Relaxed structures: P63/mmc La(0001) on Pm-3m ScPt3(111)

7 cells of La(0001) on 3 of ScPt3(111), with [1-540] along [1-21]; the film is strained by −1.9% and −1.9% in the plane and +2.6% along its normal. The learned potential PET-MAD placed the film on the substrate, for up to three pairs of terminations. DFT then relaxed up to 6 Å on each side of the interface, with the rest of the substrate held and the rest of the film rigid, and the same atoms of each slab alone.

The interface (La28Pt54Sc18), relaxed in r2SCAN+rVV10:
100
Lattice="0 9.7329 0 -8.4289 -4.8664 0 0 0 35.84" pbc="T T F"
Sc -5.623 -3.241 6.518
Pt -7.052 -0.822 6.548
Pt -4.189 -0.824 6.547
Pt -1.433 -0.822 6.548
Sc -2.813 1.626 6.518
Pt -5.622 1.657 6.548
Pt -0.002 1.657 6.548
Pt -6.999 4.043 6.547
Pt -4.242 4.044 6.548
Pt -1.38 4.043 6.547
Pt -2.812 6.524 6.548
Sc -0.004 6.492 6.518
Pt -7.022 -4.05 8.828
Pt -5.62 -1.621 8.827
Sc -2.811 -1.62 8.789
Pt -7.027 0.815 8.827
Pt -4.213 0.816 8.828
Pt -1.408 0.815 8.827
Sc -5.62 3.246 8.789
Pt -2.81 3.245 8.827
Sc -0.001 3.246 8.789
Pt -4.217 5.682 8.827
Pt -1.403 5.683 8.828
Pt -0.001 8.111 8.827
Pt -7.024 -2.433 11.1
Pt -4.215 -2.433 11.1
Sc -5.619 0 11.1
Pt -2.81 0 11.1
Sc 0 0 11.1
Pt -7.024 2.433 11.1
Pt -4.215 2.433 11.1
Pt -1.405 2.433 11.1
Pt -5.619 4.866 11.1
Sc -2.81 4.866 11.1
Pt 0 4.866 11.1
Pt -1.405 7.3 11.1
Sc -5.619 -3.244 13.393
Pt -7.024 -0.811 13.393
Pt -4.215 -0.811 13.393
Pt -1.405 -0.811 13.393
Pt -5.619 1.622 13.393
Sc -2.81 1.622 13.393
Pt 0 1.622 13.393
Pt -7.024 4.055 13.393
Pt -4.215 4.055 13.393
Pt -1.405 4.055 13.393
Pt -2.81 6.489 13.393
Sc 0 6.489 13.393
Sc -8.426 -1.618 15.633
Pt -5.594 -1.63 15.678
Pt -7.021 0.833 15.682
Pt -4.19 0.811 15.692
Pt -1.426 0.788 15.666
Pt -2.834 3.238 15.667
Pt -7.009 5.664 15.676
Pt -4.234 5.696 15.695
Pt -1.419 5.707 15.672
Pt -0.01 8.086 15.692
Sc -5.623 3.24 15.793
Sc -2.811 8.108 15.819
Sc -5.609 0.022 17.811
Sc -8.408 4.849 17.806
Sc -2.844 4.848 17.812
Pt -1.358 2.436 17.916
Pt -0.032 4.838 17.942
Pt -7.056 -2.386 17.959
Pt -4.14 2.372 18.124
Pt -5.62 4.925 18.134
Pt -4.259 -2.41 18.215
Pt -2.738 0.003 18.226
Pt -7.09 2.401 18.16
Pt -1.423 7.24 18.235
La -5.523 3.194 20.486
La -6.546 -2.997 20.571
La -8.084 0.409 20.607
La -1.897 2.322 20.561
La -4.141 -0.369 20.773
La -3.088 6.265 20.817
La -0.717 8.621 20.812
La -3.493 3.636 23.439
La -5.845 0.883 23.493
La -7.111 4.289 23.474
La -8.27 -1.918 23.557
La -4.758 -2.648 23.718
La -1.059 6.343 23.697
La -2.285 0.166 23.803
La -3.02 -1.516 26.692
La -6.633 -0.82 26.692
La -0.612 1.265 26.692
La -4.224 1.96 26.692
La -7.837 2.656 26.692
La -1.816 4.741 26.692
La -5.429 5.436 26.692
La -5.039 -2.213 29.543
La -2.631 0.568 29.543
La -6.243 1.263 29.543
La -0.222 3.348 29.543
La -3.835 4.044 29.543
La -7.447 4.739 29.543
La -1.427 6.824 29.543

The strained slab of P63/mmc La(0001) alone (La28), relaxed in r2SCAN+rVV10:
28
Lattice="0 9.7329 0 -8.4289 -4.8664 0 0 0 22.4" pbc="T T F"
La -2.798 -0.46 6.817
La -6.419 0.23 6.823
La -3.997 3.015 6.825
La -7.605 3.716 6.839
La -1.596 5.777 6.821
La -5.207 6.492 6.816
La -0.384 2.316 6.856
La -7.276 -3.748 9.691
La -4.866 -0.95 9.672
La -2.46 1.829 9.677
La -6.068 2.502 9.685
La -0.044 4.611 9.698
La -3.665 5.293 9.678
La -1.264 8.073 9.666
La -6.743 -1.714 12.724
La -0.722 0.372 12.724
La -4.335 1.067 12.724
La -7.947 1.762 12.724
La -1.926 3.848 12.724
La -5.539 4.543 12.724
La -3.131 7.324 12.724
La -2.741 -0.326 15.575
La -6.353 0.37 15.575
La -0.333 2.455 15.575
La -3.945 3.15 15.575
La -7.557 3.845 15.575
La -1.537 5.931 15.575
La -5.149 6.626 15.575
